Relaxed structures from a DFT study of interstitial H in amorphous In-Ga-Zn oxide (In:Ga:Zn = 10:1:1)

They can include metastable forms and reference structures, such as a clean host or a free molecule. Learned potentials proposed many of the starting structures, and made any amorphous part.

A periodic cell (Ga6In60O105Zn6), relaxed in r2SCAN:
177
Lattice="13.2396 0 0 0 13.2396 0 0 0 13.2396" pbc="T T T"
O 9.678 10.338 0.029
In 11.807 10.693 0.023
O 4.948 7.883 0.414
In 6.202 9.733 0.437
Zn 9.11 12.218 0.415
O 0.922 3.403 0.473
In 8.456 3.611 0.483
In 0.817 7.933 0.548
O 9.356 1.702 0.568
In 2.105 11.412 0.621
O 7.022 11.825 0.651
O 11.393 12.602 0.705
O 3.418 2.832 0.945
O 8.034 5.846 0.892
O 5.646 1.048 1.078
In 6.047 6.12 1.054
O 2.5 6.69 1.092
O 1.647 0.356 1.156
In 11.125 5.588 1.269
In 9.412 8.543 1.324
O 3.92 12.197 1.336
O 6.472 3.777 1.394
O 2.252 9.43 1.462
O 0.223 11.096 1.546
O 12.003 1.752 1.718
In 3.236 4.799 1.69
O 7.445 8.71 1.723
In 3.549 1.11 2.09
In 13.003 13.119 2.123
O 9.653 4.032 2.243
In 3.764 8.153 2.349
O 5.098 10.004 2.321
In 7.034 0 2.378
In 0.148 3.27 2.357
O 9.07 12.686 2.436
O 13.211 7.859 2.521
O 10.653 9.75 2.499
In 9.912 1.831 2.572
O 10.204 6.942 2.646
O 4.779 5.948 2.728
O 12.272 4.884 3.023
Ga 6.441 3.068 3.111
Ga 4.335 11.559 3.094
O 7.787 1.809 3.242
O 1.823 4.689 3.199
In 0.972 9.76 3.178
In 8.76 5.551 3.4
Zn 6.558 9.034 3.42
O 4.797 2.385 3.508
In 9.497 11.016 3.596
O 3.341 0.017 3.792
O 1.076 2.073 3.764
In 11.502 8.27 3.777
In 0.848 6.46 3.93
O 2.821 10.749 3.945
O 5.826 12.447 3.95
O 2.236 8.063 4.048
O 7.614 7.141 4.089
O 0.116 12.735 4.136
O 4.936 8.208 4.224
O 6.979 4.418 4.312
O 10.833 1.619 4.379
O 7.825 10.091 4.46
In 5.676 6.261 4.69
O 12.805 9.793 4.667
In 4.774 1.042 5.081
In 1.811 3.589 5.065
O 12.262 6.752 5.084
In 12.81 1.302 5.18
In 11.628 4.745 5.229
O 10.42 11.784 5.248
In 1.968 12.35 5.173
O 9.569 4.845 5.259
In 3.442 9.247 5.391
O 10.316 8.795 5.467
In 9.801 0.463 5.731
O 12.995 3.333 5.822
O 1.435 5.538 5.817
In 8.354 8.156 5.814
O 7.843 13.138 5.948
O 4.418 5.157 6.008
In 6.948 11.323 5.954
In 8 3.661 6.064
O 3.166 2.486 6.159
O 5.113 10.358 6.263
In 11.515 10.388 6.275
O 6.181 2.275 6.403
O 3.718 13.131 6.428
O 6.487 7.186 6.486
O 0.915 0.324 6.639
O 2.377 10.737 6.638
Zn 11.525 7.461 6.837
O 11.55 0.656 6.948
O 9.091 2.127 6.951
In 2.926 6.234 6.994
O 3.684 8.084 7.157
O 7.668 9.706 7.187
In 4.707 3.502 7.257
O 11.523 5.505 7.469
O 12.614 9.025 7.478
O 9.541 7.448 7.618
In 5.666 8.808 7.662
In 7.331 0.897 7.76
In 2.512 1.075 7.824
Zn 1.188 9.896 7.843
In 4.151 11.587 7.767
O 7.769 4.688 7.946
Zn 6.475 6.117 8.071
O 6.275 12.3 8.078
Ga 12.89 13.189 8.098
O 10.522 10.729 8.331
In 10.596 1.96 8.526
In 13.117 4.781 8.547
In 9.641 5.535 8.531
O 0.112 11.43 8.69
O 3.536 2.612 8.831
O 12.612 2.819 8.785
O 1.868 5.584 8.761
In 8.968 9.181 8.762
O 5.048 4.95 8.857
O 6.972 7.847 9.075
O 8.926 0.545 9.209
O 4.872 10.124 9.24
O 3.582 12.987 9.21
O 0.981 0.682 9.304
O 6.515 2.015 9.374
O 2.055 9.259 9.436
In 12.089 9.695 9.509
O 11.674 0.411 9.58
O 9.828 3.602 9.583
O 12.893 7.785 9.967
In 6.363 11.387 10.033
In 10.185 12.171 10.002
In 4.617 1.235 10.238
In 6.563 3.952 10.161
In 3.142 4.252 10.152
In 1.661 7.382 10.22
O 8.333 10.776 10.175
Ga 13.161 1.92 10.37
O 10.3 8.817 10.422
O 10.03 6.064 10.54
O 12.483 5.122 10.576
In 0.639 12.214 10.677
O 4.175 7.605 10.885
In 6.157 7.578 10.922
O 1.475 3.017 10.987
Ga 10.832 4.233 11.028
In 3.416 9.756 10.971
In 8.025 1.129 11.052
O 4.744 3.271 11.14
O 11.973 11.21 11.091
O 6.253 13.183 11.127
O 7 5.68 11.185
O 11.771 2.66 11.542
O 2.289 5.689 11.466
In 11.63 7.325 11.532
Zn 9.008 9.635 11.648
O 2.143 11.305 11.792
O 0.188 0.668 11.896
O 9.546 13.134 11.851
O 7.345 2.868 11.99
O 5.181 10.636 11.975
In 0.538 4.63 12.143
O 2.168 8.265 12.141
O 3.792 0.89 12.171
In 8.71 6.35 12.167
O 7.574 8.389 12.167
Ga 3.497 6.883 12.611
O 10.1 4.575 12.741
O 12.557 8.893 12.744
In 1.884 1.72 12.753
In 11.249 1.148 12.869
In 5.234 12.666 12.946
In 5.256 2.877 13.122
O 4.496 5.24 13.167
O 12.764 6.138 13.207
O 10.264 7.3 13.156

A periodic cell (Ga6HIn60O105Zn6, charge -1), relaxed in r2SCAN:
178
Lattice="13.2396 0 0 0 13.2396 0 0 0 13.2396" pbc="T T T"
O 9.666 10.312 0.024
In 11.793 10.67 0.035
O 4.939 7.89 0.417
In 6.193 9.721 0.435
Zn 9.066 12.179 0.412
O 0.941 3.397 0.464
In 8.45 3.606 0.469
In 0.829 7.931 0.538
O 9.37 1.708 0.574
In 2.116 11.441 0.638
O 7.026 11.742 0.668
O 11.371 12.591 0.7
O 5.986 1.064 0.87
O 8.047 5.833 0.857
O 3.436 2.806 1.005
In 6.065 6.139 1.059
O 2.503 6.706 1.102
O 1.566 0.359 1.153
In 11.118 5.584 1.229
In 9.38 8.516 1.317
O 3.902 12.277 1.347
O 6.469 3.793 1.404
O 2.253 9.446 1.449
O 0.213 11.088 1.548
In 3.249 4.814 1.669
O 7.404 8.629 1.716
O 12.01 1.76 1.764
In 12.939 13.09 2.104
O 9.647 4.021 2.23
In 3.769 8.171 2.341
O 5.083 10.027 2.318
In 7.041 0.018 2.359
In 3.043 1.348 2.428
In 0.164 3.291 2.363
O 9.069 12.677 2.431
O 13.217 7.865 2.514
O 10.639 9.74 2.468
In 9.898 1.837 2.583
O 10.202 6.93 2.628
O 4.788 5.954 2.728
O 12.269 4.901 2.963
Ga 6.427 3.056 3.102
Ga 4.327 11.611 3.063
O 1.836 4.723 3.191
In 0.983 9.764 3.174
O 7.79 1.814 3.29
In 8.753 5.533 3.379
Zn 6.546 9.048 3.409
O 4.803 2.333 3.508
O 1.378 2.1 3.597
In 9.498 11.002 3.589
In 11.499 8.271 3.754
In 0.871 6.485 3.919
O 2.819 10.752 3.94
O 5.845 12.455 3.939
O 3.361 13.21 3.86
O 2.249 8.088 4.033
O 7.624 7.117 4.088
O 0.171 12.793 4.109
O 4.95 8.208 4.219
O 6.968 4.406 4.312
O 10.817 1.558 4.378
O 7.819 10.086 4.438
O 12.794 9.812 4.648
In 5.677 6.254 4.69
In 4.846 0.995 5.096
In 1.894 3.633 5.08
O 12.263 6.758 5.066
In 12.787 1.241 5.186
O 9.586 4.797 5.214
In 11.636 4.754 5.169
O 10.431 11.765 5.239
In 1.993 12.328 5.226
O 10.296 8.808 5.414
In 3.464 9.26 5.377
O 13.027 3.281 5.463
In 9.786 0.427 5.744
O 1.452 5.585 5.786
In 8.374 8.119 5.805
In 8.019 3.623 6.035
O 4.393 5.147 5.986
In 6.956 11.294 5.95
O 7.827 13.114 5.963
O 3.234 2.456 6.113
In 11.499 10.346 6.279
O 5.12 10.367 6.273
O 6.208 2.26 6.408
O 6.5 7.172 6.486
O 3.743 13.138 6.472
O 0.92 0.332 6.639
O 2.388 10.729 6.649
O 11.548 0.618 6.936
Zn 11.611 7.388 6.87
O 9.082 2.084 6.964
In 2.939 6.244 7.015
O 3.707 8.1 7.13
In 4.731 3.502 7.243
O 7.692 9.674 7.168
O 11.621 5.399 7.433
O 12.636 8.994 7.468
O 9.618 7.402 7.596
H 1.385 3.615 7.701
In 5.677 8.797 7.656
In 7.313 0.874 7.779
In 2.504 1.125 7.83
In 4.156 11.589 7.801
O 7.857 4.692 7.873
Zn 1.198 9.889 7.854
Zn 6.564 6.1 8.073
O 6.276 12.278 8.104
Ga 12.865 13.181 8.11
O 10.519 10.677 8.317
In 0.038 4.55 8.434
In 9.738 5.466 8.5
In 10.504 1.886 8.592
O 0.106 11.415 8.682
O 3.606 2.607 8.836
O 12.411 2.708 8.846
O 5.141 4.927 8.834
In 8.979 9.124 8.751
O 2.049 5.768 8.851
O 7.011 7.849 9.067
O 8.888 0.493 9.237
O 4.888 10.101 9.244
O 3.554 12.993 9.228
O 0.955 0.679 9.293
O 6.528 1.996 9.396
O 2.057 9.306 9.462
In 12.096 9.681 9.504
O 11.631 0.301 9.589
O 9.752 3.568 9.644
O 12.916 7.809 9.993
In 10.152 12.107 10.026
In 3.159 4.274 10.139
In 6.363 11.367 10.06
In 4.622 1.231 10.245
In 6.577 3.933 10.185
In 1.691 7.391 10.213
O 8.334 10.742 10.17
Ga 13.141 1.9 10.383
O 10.3 8.798 10.418
O 12.551 5.037 10.465
O 10.099 6.049 10.515
In 0.623 12.195 10.673
O 4.187 7.604 10.89
In 6.165 7.575 10.906
O 1.483 2.987 10.959
Ga 10.875 4.215 10.995
In 3.415 9.769 10.993
In 8.002 1.112 11.091
O 7.03 5.691 11.143
O 11.969 11.171 11.107
O 6.24 13.162 11.133
O 4.749 3.284 11.167
O 2.305 5.662 11.522
In 11.649 7.322 11.528
O 11.788 2.654 11.589
Zn 9.008 9.6 11.644
O 2.129 11.317 11.81
O 0.189 0.651 11.893
O 9.523 13.107 11.872
O 7.379 2.892 11.972
O 5.168 10.641 11.978
In 0.541 4.606 12.106
In 8.739 6.319 12.126
O 2.179 8.264 12.137
O 3.804 0.911 12.179
O 7.568 8.378 12.167
Ga 3.502 6.872 12.608
In 1.903 1.707 12.737
O 10.115 4.57 12.719
O 12.552 8.878 12.768
In 11.229 1.139 12.877
In 5.235 12.685 12.987
O 10.257 7.301 13.137
In 5.255 2.81 13.152
O 4.513 5.253 13.178
O 12.761 6.126 13.158

A periodic cell (Ga6HIn60O105Zn6, charge -1), relaxed in HSE06:
178
Lattice="13.2396 0 0 0 13.2396 0 0 0 13.2396" pbc="T T T"
O 9.693 10.302 0.028
In 11.803 10.694 0.005
O 0.899 3.367 0.429
In 6.18 9.724 0.446
Zn 9.037 12.147 0.397
In 8.427 3.603 0.459
O 4.946 7.896 0.475
O 9.363 1.72 0.596
In 0.832 7.933 0.554
In 2.097 11.442 0.623
O 6.998 11.742 0.635
O 11.403 12.602 0.677
O 5.956 1.051 0.843
O 8.012 5.822 0.808
O 3.419 2.841 1.024
In 6.053 6.129 1.074
O 2.517 6.727 1.127
O 1.571 0.377 1.152
In 11.101 5.571 1.216
In 9.391 8.51 1.323
O 3.884 12.241 1.308
O 6.458 3.771 1.392
O 2.238 9.461 1.453
O 0.216 11.108 1.552
In 3.268 4.842 1.703
O 7.434 8.697 1.728
O 11.998 1.758 1.77
In 12.947 13.107 2.095
O 9.595 4.028 2.219
In 7.035 0.033 2.321
In 0.158 3.294 2.33
In 3.767 8.219 2.339
O 5.084 10.044 2.329
In 3.019 1.388 2.436
O 9.033 12.636 2.402
O -0.001 7.865 2.53
O 10.595 9.711 2.524
In 9.893 1.882 2.594
O 10.207 6.912 2.622
O 4.824 5.905 2.755
O 12.211 4.841 2.927
Ga 4.317 11.637 3.037
Ga 6.433 3.067 3.105
O 1.808 4.753 3.175
In 0.979 9.784 3.176
O 7.785 1.809 3.259
In 8.776 5.526 3.411
Zn 6.551 9.072 3.418
O 4.809 2.344 3.516
O 1.374 2.142 3.575
In 9.461 11.008 3.584
In 11.509 8.251 3.751
O 3.349 13.232 3.834
In 0.928 6.527 3.94
O 2.822 10.776 3.941
O 5.829 12.5 3.879
O 2.266 8.136 4.03
O 7.65 7.1 4.113
O 0.187 12.829 4.097
O 4.954 8.2 4.197
O 6.996 4.393 4.326
O 10.803 1.496 4.366
O 7.827 10.076 4.487
O 12.779 9.811 4.632
In 5.699 6.262 4.7
O 12.307 6.734 5.04
In 4.872 0.978 5.062
In 1.874 3.645 5.064
In 11.662 4.753 5.134
In 12.772 1.238 5.194
O 9.627 4.741 5.189
In 2.006 12.35 5.218
O 10.38 11.713 5.263
In 3.493 9.287 5.366
O 13.025 3.273 5.466
O 10.34 8.708 5.465
In 9.789 0.397 5.756
O 1.526 5.6 5.765
In 8.379 8.114 5.83
In 8.046 3.613 6.038
O 4.45 5.169 6.027
In 7.01 11.274 6.026
O 7.829 13.104 5.975
O 3.198 2.495 6.13
In 11.489 10.315 6.268
O 5.151 10.377 6.275
O 6.204 2.247 6.411
O 3.76 13.162 6.445
O 6.504 7.197 6.487
O 0.929 0.336 6.631
O 2.411 10.75 6.645
Zn 11.595 7.392 6.844
O 11.555 0.593 6.918
O 9.084 2.06 6.966
In 2.977 6.245 7.031
O 3.72 8.109 7.094
In 4.732 3.49 7.236
O 7.709 9.659 7.201
O 11.616 5.415 7.432
O 12.638 9.003 7.47
O 9.595 7.402 7.639
H 1.378 3.723 7.738
In 5.668 8.799 7.662
In 7.308 0.882 7.781
In 2.508 1.13 7.815
O 7.909 4.719 7.816
In 4.179 11.614 7.776
Zn 1.226 9.908 7.866
Zn 6.588 6.089 8.057
O 6.298 12.275 8.107
Ga 12.869 13.179 8.107
O 10.513 10.666 8.331
In 13.223 4.53 8.447
In 9.753 5.474 8.518
In 10.494 1.876 8.602
O 0.113 11.413 8.69
O 3.594 2.615 8.836
O 12.406 2.669 8.831
O 5.185 4.893 8.826
In 8.984 9.118 8.775
O 2.133 5.804 8.874
O 6.977 7.853 9.067
O 8.874 0.5 9.248
O 4.883 10.127 9.228
O 3.572 13.021 9.185
O 0.954 0.675 9.28
O 6.508 1.991 9.402
O 2.085 9.278 9.463
In 12.09 9.679 9.493
O 11.612 0.276 9.562
O 9.787 3.583 9.621
O 12.921 7.83 10.041
In 10.14 12.106 10.026
In 3.133 4.268 10.134
In 6.359 11.357 10.058
In 4.603 1.238 10.243
In 6.533 3.913 10.217
In 1.688 7.389 10.228
O 8.325 10.739 10.182
Ga 13.141 1.895 10.382
O 10.302 8.803 10.43
O 12.562 4.995 10.466
O 10.127 6.047 10.535
In 0.616 12.195 10.664
In 6.178 7.546 10.903
O 1.472 2.991 10.957
Ga 10.879 4.204 11.003
O 4.213 7.633 10.951
In 3.416 9.762 10.995
In 7.97 1.089 11.089
O 7.069 5.681 11.086
O 11.973 11.165 11.095
O 6.212 13.148 11.118
O 4.721 3.287 11.186
O 2.308 5.662 11.53
O 11.747 2.605 11.565
In 11.641 7.353 11.558
Zn 8.995 9.588 11.658
O 2.11 11.304 11.801
O 0.206 0.643 11.869
O 9.496 13.103 11.87
O 7.374 2.87 11.964
O 5.157 10.628 11.976
In 0.555 4.623 12.108
In 8.743 6.307 12.117
O 2.17 8.254 12.147
O 3.785 0.919 12.169
O 7.563 8.356 12.165
Ga 3.502 6.882 12.63
In 1.886 1.7 12.725
O 10.111 4.554 12.725
O 12.536 8.878 12.826
In 11.19 1.148 12.895
In 5.212 12.675 12.97
O 10.241 7.29 13.145
In 5.224 2.796 13.167
O 4.506 5.277 13.194
O 12.752 6.125 13.153

A periodic cell (Ga6HIn60O105Zn6, charge +1), relaxed in r2SCAN:
178
Lattice="13.2396 0 0 0 13.2396 0 0 0 13.2396" pbc="T T T"
O 9.653 10.314 0.048
In 11.783 10.656 0.057
O 4.933 7.918 0.428
Zn 9.087 12.193 0.423
O 0.9 3.364 0.509
In 8.49 3.627 0.512
In 6.192 9.736 0.462
O 9.409 1.723 0.596
In 0.844 7.939 0.556
In 2.131 11.405 0.642
O 7.022 11.802 0.683
O 11.397 12.603 0.687
O 8.073 5.825 0.843
O 3.464 2.858 0.908
O 1.673 0.312 1.13
O 5.669 1.057 1.106
In 6.117 6.221 1.089
O 2.524 6.683 1.1
In 11.139 5.614 1.264
In 9.371 8.507 1.339
O 6.52 3.782 1.445
O 3.942 12.191 1.363
O 2.271 9.425 1.485
O 0.224 11.08 1.578
In 3.309 4.811 1.672
O 7.376 8.56 1.707
O 12.052 1.763 1.848
In 13.005 13.105 2.019
In 3.556 1.166 2.135
O 9.693 4.033 2.277
In 0.186 3.295 2.436
In 3.777 8.144 2.372
O 5.116 9.997 2.361
O 9.088 12.68 2.436
In 7.049 13.237 2.397
O 13.222 7.887 2.532
O 10.641 9.742 2.47
In 9.935 1.828 2.608
O 4.824 5.956 2.736
O 10.206 6.944 2.664
O 12.336 4.966 2.979
Ga 6.476 3.061 3.146
Ga 4.353 11.558 3.112
O 1.884 4.737 3.191
In 1 9.743 3.199
O 7.814 1.791 3.29
O 1.779 2.136 3.338
Zn 6.567 9.003 3.433
In 8.808 5.525 3.459
H 1.43 1.256 3.622
O 4.836 2.383 3.567
In 9.53 11.018 3.604
In 11.51 8.3 3.771
O 3.417 13.217 3.817
In 0.841 6.455 3.918
O 2.827 10.733 3.975
O 5.875 12.413 3.986
O 0.415 13.144 4.02
O 7.633 7.106 4.117
O 2.238 8.04 4.082
O 4.947 8.185 4.251
O 7.011 4.402 4.369
O 7.85 10.072 4.433
O 10.769 1.581 4.456
O 12.791 9.905 4.647
In 5.673 6.227 4.717
In 2.091 3.651 4.988
In 4.859 0.983 5.106
O 13.155 3.207 5.101
O 12.27 6.773 5.082
In 11.715 4.739 5.186
O 10.498 11.816 5.225
In 2.053 12.323 5.239
In 12.671 1.206 5.322
O 9.65 4.777 5.282
In 3.453 9.223 5.415
O 10.318 8.813 5.451
In 9.727 0.421 5.78
O 1.365 5.461 5.845
In 8.372 8.124 5.819
O 4.283 5.068 5.918
In 6.936 11.272 5.926
O 7.789 13.102 5.988
In 8.04 3.624 6.09
O 3.169 2.413 6.183
O 5.113 10.329 6.292
In 11.5 10.372 6.308
O 6.19 2.247 6.439
O 6.479 7.133 6.506
O 3.747 13.106 6.465
O 0.89 0.264 6.671
O 2.396 10.713 6.676
Zn 11.56 7.434 6.843
O 11.516 0.605 7.013
O 9.081 2.081 7.006
In 2.876 6.216 6.984
O 3.689 8.037 7.163
O 7.684 9.669 7.167
In 4.707 3.48 7.262
O 11.594 5.428 7.428
O 12.629 9.007 7.482
O 9.595 7.42 7.606
In 5.673 8.773 7.675
In 7.312 0.86 7.813
In 4.176 11.562 7.817
In 2.512 1.045 7.858
O 7.815 4.67 7.944
Zn 1.197 9.873 7.871
Zn 6.534 6.098 8.112
O 6.276 12.268 8.137
Ga 12.886 13.139 8.164
O 10.53 10.71 8.333
In 9.689 5.506 8.516
In 10.584 1.932 8.591
O 12.651 2.813 8.735
In 13.138 4.811 8.65
O 0.122 11.395 8.745
O 3.541 2.596 8.847
O 5.073 4.926 8.828
O 1.892 5.583 8.792
In 8.976 9.155 8.762
O 7.015 7.847 9.075
O 8.926 0.521 9.25
O 3.578 12.97 9.238
O 0.981 0.662 9.332
O 4.896 10.083 9.264
O 6.524 1.993 9.416
O 2.079 9.245 9.451
In 12.098 9.67 9.527
O 11.671 0.386 9.615
O 9.858 3.604 9.59
O 12.917 7.747 9.959
In 10.175 12.14 10.035
In 6.372 11.36 10.085
In 6.573 3.935 10.17
In 3.162 4.238 10.169
In 1.695 7.374 10.241
O 8.349 10.752 10.185
In 4.618 1.219 10.266
Ga 13.183 1.926 10.373
O 10.313 8.793 10.421
O 10.085 6.051 10.53
O 12.517 5.1 10.642
In 0.626 12.196 10.736
O 4.197 7.593 10.889
In 6.177 7.571 10.916
O 1.478 3.019 11.002
In 3.43 9.751 10.99
In 8.015 1.119 11.086
Ga 10.851 4.229 11.05
O 7.06 5.684 11.102
O 11.948 11.191 11.117
O 4.762 3.267 11.159
O 6.259 13.169 11.162
O 11.751 2.623 11.5
O 2.33 5.675 11.494
In 11.666 7.317 11.548
Zn 9.024 9.604 11.653
O 2.142 11.281 11.816
O 0.184 0.673 11.918
O 9.533 13.122 11.885
O 7.368 2.875 12.021
O 5.191 10.637 11.991
In 8.743 6.345 12.136
O 3.785 0.862 12.177
In 0.592 4.638 12.206
O 2.195 8.258 12.154
O 7.587 8.366 12.172
Ga 3.537 6.887 12.624
O 12.594 8.9 12.733
In 11.232 1.134 12.839
In 1.904 1.714 12.768
O 10.143 4.575 12.759
In 5.232 12.676 12.977
In 5.32 2.912 13.146
O 4.593 5.282 13.179
O 12.797 6.161 13.219
O 10.28 7.309 13.159

A periodic cell (Ga6HIn60O105Zn6, charge +1), relaxed in HSE06:
178
Lattice="13.2396 0 0 0 13.2396 0 0 0 13.2396" pbc="T T T"
O 9.686 10.312 0.043
In 11.796 10.686 0.023
Zn 9.059 12.166 0.411
O 0.902 3.362 0.464
In 8.474 3.626 0.502
O 4.946 7.909 0.489
In 6.174 9.741 0.478
O 9.415 1.74 0.609
In 0.843 7.938 0.57
In 2.116 11.407 0.633
O 6.991 11.81 0.657
O 11.435 12.62 0.661
O 8.035 5.819 0.809
O 3.46 2.87 0.934
O 1.672 0.331 1.121
O 5.64 1.043 1.089
In 6.092 6.178 1.097
O 2.531 6.692 1.121
In 11.131 5.603 1.254
In 9.392 8.511 1.338
O 3.917 12.187 1.347
O 6.513 3.76 1.433
O 2.257 9.437 1.488
O 0.231 11.102 1.584
In 3.314 4.821 1.696
O 7.422 8.661 1.721
O 12.054 1.77 1.842
In 13.013 13.122 2.013
In 3.546 1.173 2.134
O 9.654 4.042 2.265
In 7.04 0.003 2.369
In 0.192 3.301 2.372
In 3.774 8.177 2.372
O 5.106 10.014 2.367
O 9.05 12.631 2.41
O 0 7.88 2.546
O 10.606 9.721 2.521
In 9.937 1.87 2.608
O 10.215 6.929 2.654
O 4.847 5.906 2.759
O 12.304 4.909 2.955
Ga 6.488 3.063 3.147
Ga 4.341 11.577 3.098
O 7.818 1.783 3.249
O 1.86 4.739 3.185
In 0.996 9.755 3.2
O 1.731 2.151 3.341
Zn 6.571 9.026 3.439
In 8.826 5.526 3.478
H 1.394 1.267 3.614
O 4.859 2.362 3.566
In 9.49 11.013 3.604
In 11.517 8.283 3.769
O 3.402 13.235 3.806
In 0.886 6.482 3.929
O 5.859 12.448 3.945
O 2.825 10.752 3.982
O 0.412 13.16 4.017
O 7.654 7.093 4.137
O 2.253 8.078 4.074
O 4.949 8.178 4.228
O 10.766 1.505 4.428
O 7.038 4.387 4.375
O 7.846 10.069 4.485
O 12.781 9.892 4.636
In 5.694 6.236 4.723
In 2.025 3.64 4.99
In 4.891 0.96 5.082
O 12.304 6.756 5.06
O 13.132 3.209 5.2
In 11.732 4.747 5.162
In 2.063 12.342 5.237
In 12.667 1.206 5.319
O 9.684 4.738 5.255
O 10.44 11.765 5.254
In 3.476 9.242 5.406
O 10.341 8.741 5.48
In 9.733 0.397 5.788
O 1.426 5.49 5.812
In 8.372 8.121 5.844
O 4.355 5.104 5.974
In 6.979 11.259 6.001
O 7.794 13.095 6.001
In 8.068 3.625 6.091
O 3.133 2.463 6.2
O 5.137 10.338 6.299
In 11.489 10.34 6.294
O 6.185 2.234 6.446
O 3.754 13.136 6.447
O 6.483 7.162 6.505
O 0.896 0.263 6.663
O 2.418 10.728 6.675
Zn 11.565 7.433 6.834
O 11.523 0.597 7
O 9.088 2.066 6.998
In 2.906 6.212 6.995
O 3.696 8.041 7.135
O 7.696 9.658 7.202
In 4.709 3.471 7.253
O 11.611 5.453 7.439
O 12.63 9.022 7.487
O 9.583 7.425 7.639
In 5.66 8.775 7.684
In 7.312 0.873 7.813
In 2.51 1.063 7.843
In 4.191 11.588 7.797
O 7.867 4.699 7.892
Zn 1.222 9.887 7.887
Zn 6.551 6.085 8.094
O 6.291 12.274 8.137
Ga 12.893 13.139 8.158
O 10.526 10.71 8.345
In 9.711 5.518 8.532
In 10.585 1.93 8.589
O 12.648 2.806 8.738
In 13.132 4.792 8.652
O 3.55 2.597 8.846
O 5.098 4.899 8.835
O 1.882 5.576 8.775
In 8.985 9.156 8.78
O 0.133 11.397 8.756
O 6.977 7.845 9.073
O 3.587 12.995 9.2
O 8.917 0.533 9.256
O 0.979 0.667 9.314
O 4.889 10.112 9.256
O 6.518 1.993 9.427
O 2.113 9.202 9.447
In 12.088 9.682 9.518
O 11.66 0.375 9.592
O 9.901 3.62 9.569
O 12.913 7.785 10.006
In 10.168 12.149 10.032
In 6.37 11.354 10.078
In 6.526 3.919 10.207
In 3.147 4.222 10.161
O 8.34 10.752 10.193
In 4.608 1.216 10.261
In 1.673 7.37 10.258
Ga 13.184 1.927 10.37
O 10.315 8.803 10.429
O 10.101 6.053 10.548
O 12.529 5.085 10.636
In 0.629 12.204 10.726
In 6.193 7.54 10.915
O 1.476 3.025 10.993
O 4.226 7.625 10.952
In 3.431 9.74 10.992
In 7.986 1.101 11.08
Ga 10.861 4.227 11.054
O 7.085 5.667 11.072
O 11.955 11.197 11.104
O 4.735 3.258 11.181
O 6.235 13.154 11.151
O 11.735 2.599 11.495
O 2.336 5.679 11.469
In 11.655 7.347 11.572
Zn 9.012 9.597 11.661
O 2.124 11.264 11.811
O 0.207 0.674 11.891
O 9.512 13.125 11.881
O 7.352 2.847 12.026
O 5.176 10.624 12.001
In 8.744 6.337 12.134
O 3.772 0.861 12.164
In 0.605 4.658 12.19
O 2.183 8.242 12.164
O 7.594 8.337 12.165
Ga 3.538 6.897 12.645
In 11.203 1.143 12.843
In 1.9 1.711 12.751
O 10.138 4.564 12.76
O 12.577 8.901 12.788
In 5.207 12.666 12.966
In 5.301 2.884 13.16
O 4.568 5.29 13.187
O 12.794 6.157 13.215
O 10.27 7.297 13.167
